Relaxed structures from a DFT study of CH3C(CH2)OH adsorbed on Ru(10-11)

They can include metastable forms and reference structures, such as a clean host or a free molecule. Learned potentials proposed many of the starting structures, and made any amorphous part.

A slab (C3H6ORu56), relaxed in rev-vdW-DF2 with the first 28 atoms held:
66
Lattice="9.7555 0 0 -4.8777 9.4871 0 0 0 25" pbc="T T F"
Ru 3.493 0 6
Ru 8.371 1.355 6
Ru 3.493 2.711 6
Ru -1.385 4.066 6
Ru 3.493 5.421 6
Ru -1.385 6.777 6
Ru 3.493 8.132 6
Ru 0.866 0 6.343
Ru 5.743 1.355 6.343
Ru 0.866 2.711 6.343
Ru 5.744 4.066 6.343
Ru 0.866 5.421 6.343
Ru 5.744 6.777 6.343
Ru 0.866 8.132 6.343
Ru 7.241 0 8.058
Ru 2.363 1.355 8.058
Ru 7.241 2.711 8.058
Ru 2.363 4.066 8.058
Ru -2.515 5.421 8.058
Ru 2.363 6.777 8.058
Ru -2.515 8.132 8.058
Ru 4.614 0 8.401
Ru -0.264 1.355 8.401
Ru 4.614 2.711 8.401
Ru -0.264 4.066 8.401
Ru 4.614 5.421 8.401
Ru -0.264 6.777 8.401
Ru 4.614 8.132 8.401
Ru 1.226 2.717 10.138
Ru 1.222 8.137 10.147
Ru 1.222 0.013 10.154
Ru 6.107 1.368 10.172
Ru 6.106 4.07 10.165
Ru 1.222 5.426 10.15
Ru 6.095 6.785 10.154
Ru 8.344 0.005 10.486
Ru 3.495 1.367 10.489
Ru 8.352 2.723 10.467
Ru 3.498 4.058 10.496
Ru -1.409 5.426 10.492
Ru 3.472 6.786 10.487
Ru -1.408 8.127 10.481
Ru 0.135 1.357 12.131
Ru 0.151 4.075 12.126
Ru 5 5.451 12.145
Ru 0.13 6.773 12.146
Ru 4.999 8.15 12.146
Ru 0.116 9.461 12.126
Ru 4.978 2.718 12.191
Ru 2.344 0.005 12.432
Ru 2.32 2.714 12.413
Ru 2.343 5.427 12.426
Ru -2.537 6.801 12.426
Ru 2.333 8.114 12.424
Ru 7.249 1.345 12.543
Ru 7.257 4.127 12.465
C 7.497 2.701 14.261
O 5.146 2.328 14.4
H 7.141 3.783 14.406
H 4.466 1.617 14.47
C 6.458 1.723 14.49
H -1.3 2.55 14.763
H 0.966 9.329 15.358
H 7.558 0.247 15.583
C 6.544 0.668 15.556
H 6.315 1.104 16.546

A slab (C3H6ORu56), relaxed in rev-vdW-DF2 with the first 28 atoms held:
66
Lattice="9.7555 0 0 -4.8777 9.4871 0 0 0 25" pbc="T T F"
Ru 3.493 0 6
Ru 8.371 1.355 6
Ru 3.493 2.711 6
Ru -1.385 4.066 6
Ru 3.493 5.421 6
Ru -1.385 6.777 6
Ru 3.493 8.132 6
Ru 0.866 0 6.343
Ru 5.743 1.355 6.343
Ru 0.866 2.711 6.343
Ru 5.744 4.066 6.343
Ru 0.866 5.421 6.343
Ru 5.744 6.777 6.343
Ru 0.866 8.132 6.343
Ru 7.241 0 8.058
Ru 2.363 1.355 8.058
Ru 7.241 2.711 8.058
Ru 2.363 4.066 8.058
Ru -2.515 5.421 8.058
Ru 2.363 6.777 8.058
Ru -2.515 8.132 8.058
Ru 4.614 0 8.401
Ru -0.264 1.355 8.401
Ru 4.614 2.711 8.401
Ru -0.264 4.066 8.401
Ru 4.614 5.421 8.401
Ru -0.264 6.777 8.401
Ru 4.614 8.132 8.401
Ru 1.22 2.72 10.148
Ru 6.111 6.782 10.145
Ru 1.223 0.005 10.152
Ru 6.097 1.364 10.152
Ru 6.101 4.081 10.156
Ru 1.227 5.429 10.156
Ru 1.233 8.135 10.157
Ru 3.472 1.369 10.486
Ru 8.355 2.71 10.489
Ru 3.465 4.081 10.497
Ru -1.386 5.421 10.482
Ru 3.474 6.789 10.484
Ru -1.393 8.145 10.476
Ru 3.463 9.485 10.5
Ru 5.015 0.009 12.145
Ru 0.128 1.35 12.147
Ru 5.005 2.728 12.148
Ru 0.12 4.056 12.145
Ru 5.025 5.434 12.142
Ru 0.11 6.79 12.125
Ru 5.037 8.138 12.133
Ru 2.355 0.004 12.428
Ru 7.214 1.379 12.427
Ru 2.344 2.676 12.418
Ru 7.224 4.07 12.43
Ru -2.521 6.787 12.425
Ru 2.381 8.147 12.468
Ru 2.375 5.378 12.585
C 1.645 5.221 14.64
C 2.668 6.209 14.594
O 2.278 7.599 14.636
H 0.598 5.521 14.768
H 4.747 6.731 14.848
H 1.308 7.661 14.774
H 1.888 4.262 15.105
H 4.361 5.018 15.166
C 3.996 6.048 15.275
H 3.89 6.28 16.351

A slab (C3H6ORu56), relaxed in rev-vdW-DF2 with the first 28 atoms held:
66
Lattice="9.7555 0 0 -4.8777 9.4871 0 0 0 25" pbc="T T F"
Ru 3.493 0 6
Ru 8.371 1.355 6
Ru 3.493 2.711 6
Ru -1.385 4.066 6
Ru 3.493 5.421 6
Ru -1.385 6.777 6
Ru 3.493 8.132 6
Ru 0.866 0 6.343
Ru 5.743 1.355 6.343
Ru 0.866 2.711 6.343
Ru 5.744 4.066 6.343
Ru 0.866 5.421 6.343
Ru 5.744 6.777 6.343
Ru 0.866 8.132 6.343
Ru 7.241 0 8.058
Ru 2.363 1.355 8.058
Ru 7.241 2.711 8.058
Ru 2.363 4.066 8.058
Ru -2.515 5.421 8.058
Ru 2.363 6.777 8.058
Ru -2.515 8.132 8.058
Ru 4.614 0 8.401
Ru -0.264 1.355 8.401
Ru 4.614 2.711 8.401
Ru -0.264 4.066 8.401
Ru 4.614 5.421 8.401
Ru -0.264 6.777 8.401
Ru 4.614 8.132 8.401
Ru 1.229 0.019 10.148
Ru 1.224 2.716 10.13
Ru 6.105 1.376 10.165
Ru 6.101 4.068 10.155
Ru 1.234 5.423 10.16
Ru 6.097 6.782 10.154
Ru 1.22 8.141 10.156
Ru 8.352 0.005 10.483
Ru 3.488 1.351 10.47
Ru -1.389 2.718 10.485
Ru 3.467 4.057 10.5
Ru -1.396 5.434 10.479
Ru 3.465 6.773 10.496
Ru -1.404 8.135 10.484
Ru 0.149 1.37 12.146
Ru 0.107 4.081 12.136
Ru 5.033 5.441 12.131
Ru 0.138 6.784 12.148
Ru 5.01 8.144 12.142
Ru 0.131 9.482 12.136
Ru 5.005 2.711 12.201
Ru 7.249 1.357 12.431
Ru 7.241 4.076 12.425
Ru -2.525 6.79 12.425
Ru 2.344 8.16 12.426
Ru -2.538 9.476 12.422
Ru 2.379 5.45 12.464
Ru 2.345 2.724 12.556
C 3.701 2.759 14.284
H 4.59 3.43 14.334
C 2.426 3.399 14.553
O 2.503 4.847 14.622
H 3.86 1.792 14.768
H 1.644 5.18 14.958
H 0.447 3.226 15.403
H 1.427 1.753 15.501
C 1.468 2.847 15.574
H 1.792 3.125 16.594

A slab (C3H6ORu56), relaxed in rev-vdW-DF2 with the first 28 atoms held:
66
Lattice="9.7555 0 0 -4.8777 9.4871 0 0 0 25" pbc="T T F"
Ru 3.493 0 6
Ru 8.371 1.355 6
Ru 3.493 2.711 6
Ru -1.385 4.066 6
Ru 3.493 5.421 6
Ru -1.385 6.777 6
Ru 3.493 8.132 6
Ru 0.866 0 6.343
Ru 5.743 1.355 6.343
Ru 0.866 2.711 6.343
Ru 5.744 4.066 6.343
Ru 0.866 5.421 6.343
Ru 5.744 6.777 6.343
Ru 0.866 8.132 6.343
Ru 7.241 0 8.058
Ru 2.363 1.355 8.058
Ru 7.241 2.711 8.058
Ru 2.363 4.066 8.058
Ru -2.515 5.421 8.058
Ru 2.363 6.777 8.058
Ru -2.515 8.132 8.058
Ru 4.614 0 8.401
Ru -0.264 1.355 8.401
Ru 4.614 2.711 8.401
Ru -0.264 4.066 8.401
Ru 4.614 5.421 8.401
Ru -0.264 6.777 8.401
Ru 4.614 8.132 8.401
Ru 1.234 2.719 10.141
Ru 1.224 0.014 10.159
Ru 6.108 1.363 10.164
Ru 6.108 4.072 10.154
Ru 1.224 5.426 10.159
Ru 6.097 6.784 10.152
Ru 1.221 8.141 10.155
Ru 8.342 0.011 10.49
Ru 3.49 1.356 10.484
Ru -1.399 2.728 10.469
Ru 3.484 4.076 10.479
Ru -1.412 5.426 10.498
Ru 3.472 6.79 10.49
Ru -1.404 8.129 10.485
Ru 0.147 1.358 12.128
Ru 4.976 2.725 12.14
Ru 0.155 4.074 12.126
Ru 5.011 5.432 12.143
Ru 0.131 6.776 12.148
Ru 5.006 8.146 12.145
Ru 0.124 9.48 12.142
Ru 2.351 0.004 12.434
Ru 2.348 2.716 12.423
Ru 2.354 5.426 12.434
Ru -2.538 6.791 12.428
Ru 2.339 8.117 12.433
Ru 7.251 1.351 12.53
Ru 7.231 4.096 12.476
C 7.702 2.647 14.263
H 7.135 3.601 14.489
H -1.005 2.712 14.573
C 6.966 1.461 14.681
H 8.555 0.351 14.831
H 5.011 2.361 14.823
H 5.046 0.604 15.155
O 7.673 0.414 15.258
C 5.595 1.548 15.285
H 5.687 1.75 16.368

A slab (C3H6ORu56), relaxed in rev-vdW-DF2 with the first 28 atoms held:
66
Lattice="9.7555 0 0 -4.8777 9.4871 0 0 0 25" pbc="T T F"
Ru 3.493 0 6
Ru 8.371 1.355 6
Ru 3.493 2.711 6
Ru -1.385 4.066 6
Ru 3.493 5.421 6
Ru -1.385 6.777 6
Ru 3.493 8.132 6
Ru 0.866 0 6.343
Ru 5.743 1.355 6.343
Ru 0.866 2.711 6.343
Ru 5.744 4.066 6.343
Ru 0.866 5.421 6.343
Ru 5.744 6.777 6.343
Ru 0.866 8.132 6.343
Ru 7.241 0 8.058
Ru 2.363 1.355 8.058
Ru 7.241 2.711 8.058
Ru 2.363 4.066 8.058
Ru -2.515 5.421 8.058
Ru 2.363 6.777 8.058
Ru -2.515 8.132 8.058
Ru 4.614 0 8.401
Ru -0.264 1.355 8.401
Ru 4.614 2.711 8.401
Ru -0.264 4.066 8.401
Ru 4.614 5.421 8.401
Ru -0.264 6.777 8.401
Ru 4.614 8.132 8.401
Ru 1.234 2.727 10.13
Ru 6.097 4.065 10.147
Ru 1.223 0.009 10.153
Ru 6.112 1.362 10.151
Ru 1.214 5.424 10.156
Ru 6.091 6.78 10.15
Ru 1.215 8.145 10.153
Ru 8.36 0.016 10.5
Ru 3.476 1.361 10.489
Ru -1.389 2.709 10.499
Ru 3.472 4.068 10.49
Ru -1.402 5.415 10.485
Ru 3.466 6.779 10.484
Ru -1.407 8.137 10.481
Ru 5.028 0.005 12.148
Ru 5.005 2.716 12.145
Ru 5.006 5.417 12.147
Ru 0.125 6.781 12.141
Ru 5.008 8.117 12.136
Ru 0.128 1.321 12.226
Ru 0.13 4.098 12.178
Ru 7.197 4.086 12.415
Ru 2.361 5.468 12.424
Ru -2.543 6.774 12.423
Ru 2.333 8.119 12.425
Ru -2.485 9.435 12.425
Ru 7.231 1.378 12.482
Ru 2.384 2.721 12.453
C 0.507 2.652 14.005
C -0.172 1.377 14.305
H -0.093 3.57 14.258
H 1.513 2.727 14.496
O 8.168 1.542 14.577
H 7.849 0.713 14.991
H 1.537 0.325 15.084
H 4.903 8.89 15.174
C 0.456 0.412 15.275
H 0.314 0.768 16.314
